Relaxed structures from a DFT study of Sc(C2H4)I2 adsorbed on Al/Sc-terminated Al3Sc(111)

They can include metastable forms and reference structures, such as a clean host or a free molecule. Learned potentials proposed many of the starting structures, and made any amorphous part.

A slab (Al48C2H4I2Sc17), relaxed in rev-vdW-DF2 with the first 32 atoms held:
73
Lattice="11.5808 0 0 -5.7904 10.0292 0 0 0 25" pbc="T T F"
Sc 0 0 6
Al 2.895 0 6
Sc 5.79 0 6
Al 8.686 0 6
Al -1.448 2.507 6
Al 1.448 2.507 6
Al 4.343 2.507 6
Al 7.238 2.507 6
Sc -2.895 5.015 6
Al 0 5.015 6
Sc 2.895 5.015 6
Al 5.79 5.015 6
Al -4.343 7.522 6
Al -1.448 7.522 6
Al 1.448 7.522 6
Al 4.343 7.522 6
Al 1.448 0.836 8.364
Al 4.343 0.836 8.364
Al 7.238 0.836 8.364
Al 10.133 0.836 8.364
Sc 0 3.343 8.364
Al 2.895 3.343 8.364
Sc 5.79 3.343 8.364
Al 8.686 3.343 8.364
Al -1.448 5.85 8.364
Al 1.448 5.85 8.364
Al 4.343 5.85 8.364
Al 7.238 5.85 8.364
Sc -2.895 8.358 8.364
Al 0 8.358 8.364
Sc 2.895 8.358 8.364
Al 5.79 8.358 8.364
Al -0.025 1.702 10.742
Sc 2.862 1.674 10.733
Al 5.804 1.657 10.724
Sc 8.693 1.669 10.72
Al 4.318 4.201 10.716
Al 7.224 4.172 10.75
Sc -0.016 6.702 10.686
Sc 5.789 6.71 10.687
Al -4.334 9.19 10.745
Al -1.449 4.199 10.797
Al -2.894 6.714 10.79
Al 2.87 6.692 10.841
Al -1.472 9.176 10.802
Al 1.446 9.175 10.808
Al 4.28 9.158 10.774
Al 1.4 4.174 10.886
Al 4.432 2.5 12.878
Sc 11.549 0.006 13.038
Al 5.745 5.04 12.956
Al 7.253 2.511 13.099
Al -1.395 2.533 13.202
Al -0.086 5.068 13.196
Al -1.474 7.539 13.245
Al 4.316 7.537 13.248
Al -4.355 7.597 13.153
Al -2.973 9.976 13.156
Al 2.891 9.974 13.207
Sc 5.776 0.045 13.282
Sc 8.599 5.015 13.257
Al 1.444 7.507 13.265
Al 1.407 2.495 13.35
Sc 2.934 4.871 13.4
C 2.149 3.245 15.202
Sc 5.486 3.486 15.272
H 2.471 2.227 15.49
C 3.265 4.22 15.579
H 2.896 5.279 15.617
H 1.193 3.45 15.718
I 7.642 5.155 16.143
I 5.421 0.765 16.187
H 3.587 4.061 16.636

A slab (Al48C2H4I2Sc17), relaxed in rev-vdW-DF2 with the first 32 atoms held:
73
Lattice="11.5808 0 0 -5.7904 10.0292 0 0 0 25" pbc="T T F"
Sc 0 0 6
Al 2.895 0 6
Sc 5.79 0 6
Al 8.686 0 6
Al -1.448 2.507 6
Al 1.448 2.507 6
Al 4.343 2.507 6
Al 7.238 2.507 6
Sc -2.895 5.015 6
Al 0 5.015 6
Sc 2.895 5.015 6
Al 5.79 5.015 6
Al -4.343 7.522 6
Al -1.448 7.522 6
Al 1.448 7.522 6
Al 4.343 7.522 6
Al 1.448 0.836 8.364
Al 4.343 0.836 8.364
Al 7.238 0.836 8.364
Al 10.133 0.836 8.364
Sc 0 3.343 8.364
Al 2.895 3.343 8.364
Sc 5.79 3.343 8.364
Al 8.686 3.343 8.364
Al -1.448 5.85 8.364
Al 1.448 5.85 8.364
Al 4.343 5.85 8.364
Al 7.238 5.85 8.364
Sc -2.895 8.358 8.364
Al 0 8.358 8.364
Sc 2.895 8.358 8.364
Al 5.79 8.358 8.364
Sc 2.901 1.695 10.745
Al 5.803 1.699 10.732
Sc 8.682 1.673 10.684
Al 7.275 4.182 10.739
Sc -0.004 6.693 10.69
Sc 5.794 6.708 10.678
Al -0.009 1.688 10.816
Al -1.418 4.173 10.834
Al 1.431 4.187 10.838
Al 4.344 4.167 10.786
Al -2.881 6.707 10.801
Al 2.881 6.67 10.779
Al -4.329 9.212 10.804
Al -1.48 9.19 10.765
Al 1.486 9.163 10.756
Al 4.332 9.213 10.769
Al 5.867 4.897 12.896
Al 4.19 7.597 12.984
Sc -0.002 10.024 13.03
Al -4.239 7.583 13.104
Al 2.929 0.013 13.229
Al 1.326 2.499 13.166
Al 7.208 2.451 13.157
Al 10.122 2.519 13.238
Al -1.415 7.541 13.223
Al 1.434 7.545 13.221
Al 2.835 10.024 13.177
Al 4.384 2.498 13.344
Al 0.011 5.002 13.259
Sc 8.645 5.035 13.301
Sc 5.76 9.958 13.3
Sc 3.054 5.003 13.376
C 3.893 3.48 15.205
Sc 5.588 6.502 15.17
C 3.783 4.965 15.548
H 4.879 3.123 15.556
H 2.715 5.296 15.625
H 3.123 2.849 15.683
I 7.889 5.151 16.199
I 5.464 9.171 16.196
H 4.171 5.161 16.574

A slab (Al48C2H4I2Sc17), relaxed in rev-vdW-DF2 with the first 32 atoms held:
73
Lattice="11.5808 0 0 -5.7904 10.0292 0 0 0 25" pbc="T T F"
Sc 0 0 6
Al 2.895 0 6
Sc 5.79 0 6
Al 8.686 0 6
Al -1.448 2.507 6
Al 1.448 2.507 6
Al 4.343 2.507 6
Al 7.238 2.507 6
Sc -2.895 5.015 6
Al 0 5.015 6
Sc 2.895 5.015 6
Al 5.79 5.015 6
Al -4.343 7.522 6
Al -1.448 7.522 6
Al 1.448 7.522 6
Al 4.343 7.522 6
Al 1.448 0.836 8.364
Al 4.343 0.836 8.364
Al 7.238 0.836 8.364
Al 10.133 0.836 8.364
Sc 0 3.343 8.364
Al 2.895 3.343 8.364
Sc 5.79 3.343 8.364
Al 8.686 3.343 8.364
Al -1.448 5.85 8.364
Al 1.448 5.85 8.364
Al 4.343 5.85 8.364
Al 7.238 5.85 8.364
Sc -2.895 8.358 8.364
Al 0 8.358 8.364
Sc 2.895 8.358 8.364
Al 5.79 8.358 8.364
Sc 2.901 1.687 10.693
Sc 8.679 1.687 10.719
Al -1.428 4.151 10.746
Al -2.896 6.711 10.733
Sc -0.02 6.673 10.715
Al 2.886 6.683 10.723
Al 1.449 9.208 10.746
Al 0.012 1.698 10.775
Al 5.783 1.708 10.797
Al 1.434 4.158 10.76
Al 4.354 4.174 10.791
Al 7.2 4.181 10.761
Sc 5.778 6.717 10.795
Al -4.297 9.181 10.791
Al -1.456 9.202 10.793
Al 4.316 9.199 10.755
Sc -2.897 5.019 13.039
Al 1.426 7.55 12.965
Al 8.745 0.027 13.082
Al -0.077 4.942 13.137
Sc -5.745 9.993 13.106
Al 2.981 0.044 13.161
Sc 5.858 0.004 13.247
Al 1.434 2.486 13.224
Al 7.226 2.57 13.187
Sc 2.842 5.032 13.189
Al 5.804 4.973 13.195
Al -1.505 7.522 13.215
Al 4.288 7.516 13.192
Al -1.42 2.516 13.277
Al 4.362 2.535 13.252
Al -4.281 7.56 13.256
C 6.336 8.452 14.98
H -5.224 9.557 15.166
Sc 2.659 8.175 15.327
C 4.987 7.859 15.372
H -4.428 8.105 15.641
H 5.111 6.839 15.775
I 2.156 5.476 16.075
I 6.573 0.061 16.22
H 4.591 8.477 16.235

A slab (Al48C2H4I2Sc17), relaxed in rev-vdW-DF2 with the first 32 atoms held:
73
Lattice="11.5808 0 0 -5.7904 10.0292 0 0 0 25" pbc="T T F"
Sc 0 0 6
Al 2.895 0 6
Sc 5.79 0 6
Al 8.686 0 6
Al -1.448 2.507 6
Al 1.448 2.507 6
Al 4.343 2.507 6
Al 7.238 2.507 6
Sc -2.895 5.015 6
Al 0 5.015 6
Sc 2.895 5.015 6
Al 5.79 5.015 6
Al -4.343 7.522 6
Al -1.448 7.522 6
Al 1.448 7.522 6
Al 4.343 7.522 6
Al 1.448 0.836 8.364
Al 4.343 0.836 8.364
Al 7.238 0.836 8.364
Al 10.133 0.836 8.364
Sc 0 3.343 8.364
Al 2.895 3.343 8.364
Sc 5.79 3.343 8.364
Al 8.686 3.343 8.364
Al -1.448 5.85 8.364
Al 1.448 5.85 8.364
Al 4.343 5.85 8.364
Al 7.238 5.85 8.364
Sc -2.895 8.358 8.364
Al 0 8.358 8.364
Sc 2.895 8.358 8.364
Al 5.79 8.358 8.364
Sc 2.882 1.666 10.697
Al 5.774 1.672 10.743
Sc 8.676 1.677 10.718
Al 7.229 4.193 10.744
Sc 0.001 6.686 10.717
Sc 5.788 6.7 10.698
Al -0.007 1.714 10.764
Al -1.429 4.184 10.789
Al 1.421 4.174 10.798
Al 4.352 4.173 10.771
Al -2.883 6.708 10.795
Al 2.886 6.711 10.797
Al -4.309 9.174 10.764
Al -1.461 9.172 10.794
Al 1.453 9.175 10.789
Al 4.302 9.178 10.764
Al 7.196 2.53 13.009
Sc 0 -0.001 13.053
Al 4.313 2.485 13.055
Al 5.793 5.05 13.058
Sc 5.792 0.038 13.248
Al -1.399 2.505 13.184
Al 1.401 2.49 13.186
Al -0.003 4.988 13.248
Sc 2.948 4.983 13.25
Sc 8.652 4.992 13.25
Al 1.469 7.536 13.248
Al -4.321 7.565 13.198
Al 4.333 7.57 13.186
Al -2.923 9.987 13.197
Al 2.921 9.989 13.186
Al -1.452 7.523 13.261
Sc 5.807 3.326 15.407
H 2.606 4.096 15.358
H 3.558 5.726 15.385
C 3.504 4.661 15.672
I 5.91 0.601 16.203
I 8.22 4.597 16.204
C 4.172 4.248 16.819
H 3.853 3.344 17.348
H 4.787 4.955 17.385

A slab (Al48C2H4I2Sc17), relaxed in rev-vdW-DF2 with the first 32 atoms held:
73
Lattice="11.5808 0 0 -5.7904 10.0292 0 0 0 25" pbc="T T F"
Sc 0 0 6
Al 2.895 0 6
Sc 5.79 0 6
Al 8.686 0 6
Al -1.448 2.507 6
Al 1.448 2.507 6
Al 4.343 2.507 6
Al 7.238 2.507 6
Sc -2.895 5.015 6
Al 0 5.015 6
Sc 2.895 5.015 6
Al 5.79 5.015 6
Al -4.343 7.522 6
Al -1.448 7.522 6
Al 1.448 7.522 6
Al 4.343 7.522 6
Al 1.448 0.836 8.364
Al 4.343 0.836 8.364
Al 7.238 0.836 8.364
Al 10.133 0.836 8.364
Sc 0 3.343 8.364
Al 2.895 3.343 8.364
Sc 5.79 3.343 8.364
Al 8.686 3.343 8.364
Al -1.448 5.85 8.364
Al 1.448 5.85 8.364
Al 4.343 5.85 8.364
Al 7.238 5.85 8.364
Sc -2.895 8.358 8.364
Al 0 8.358 8.364
Sc 2.895 8.358 8.364
Al 5.79 8.358 8.364
Sc 2.895 1.679 10.71
Sc 8.696 1.702 10.681
Al -2.92 6.699 10.712
Sc 0.002 6.7 10.743
Al 2.902 6.678 10.726
Sc 5.781 6.675 10.709
Al 4.344 9.207 10.746
Al 0.021 1.703 10.8
Al 5.783 1.677 10.819
Al 4.355 4.147 10.792
Al -1.406 4.17 10.76
Al 1.445 4.171 10.797
Al 7.189 4.152 10.759
Al -4.313 9.189 10.809
Al -1.466 9.212 10.794
Al 1.468 9.193 10.791
Al 8.727 0.051 12.997
Sc 8.664 5.008 13.034
Al -1.637 7.489 13.02
Al 4.319 7.54 13.009
Al 1.457 7.53 13.131
Al 7.226 2.538 13.204
Al -1.427 2.569 13.197
Al -0.025 4.992 13.196
Al 5.817 4.954 13.187
Sc 2.911 5.052 13.243
Al 7.235 7.505 13.212
Al 2.885 0.006 13.251
Al 1.448 2.529 13.263
Al 4.356 2.508 13.276
Sc 0.054 9.962 13.314
Sc 5.775 10.023 13.259
H -0.575 8.495 14.723
C 0.537 8.348 15.009
H 6.995 0.415 15.403
Sc 3.011 8.411 15.413
H 0.435 7.392 15.552
C 1.091 9.439 15.875
I 3.057 5.641 16.189
I 5.332 9.827 16.218
H 0.629 9.541 16.867
